Relaxed crystal structures

BiGaS3 (P21/c), relaxed in r2SCAN+rVV10:
{"group": "P2_1/c", "cell": {"a": 7.73, "b": 9.674, "c": 7.126, "beta": 109.47}, "sites": [["Bi", "4e", 0.8946, 0.4079, 0.1799], ["Ga", "4e", 0.3323, 0.2903, 0.1799], ["S", "4e", 0.2198, 0.5075, 0.2116], ["S", "4e", 1.0566, 0.1763, 0.0912], ["S", "4e", 0.5021, 0.2927, 0.9799]]}

PbS3 (Aea2), relaxed in r2SCAN+rVV10:
{"group": "Aea2", "cell": {"a": 7.051, "b": 7.618, "c": 7.294}, "sites": [["Pb", "4a", 0, 0, 0], ["S", "4a", 0, 0, 0.4719], ["S", "8b", 0.1557, 0.1639, 0.6423]]}

PtS2 (P-3m1), relaxed in optB88-vdW:
{"group": "P-3m1", "cell": {"a": 3.598, "c": 5.077}, "sites": [["Pt", "1a", 0, 0, 0], ["S", "2d", "1/3", "2/3", 0.2433]]}

Sn3S4 (P21/c), relaxed in r2SCAN+rVV10:
{"group": "P2_1/c", "cell": {"a": 8.077, "b": 6.218, "c": 6.817, "beta": 98.45}, "sites": [["Sn", "2a", 0, 0, 0], ["Sn", "4e", 0.3491, 0.0418, 0.6684], ["S", "4e", 0.1284, 0.1908, 0.3261], ["S", "4e", 0.285, 0.8444, -0.0049]]}
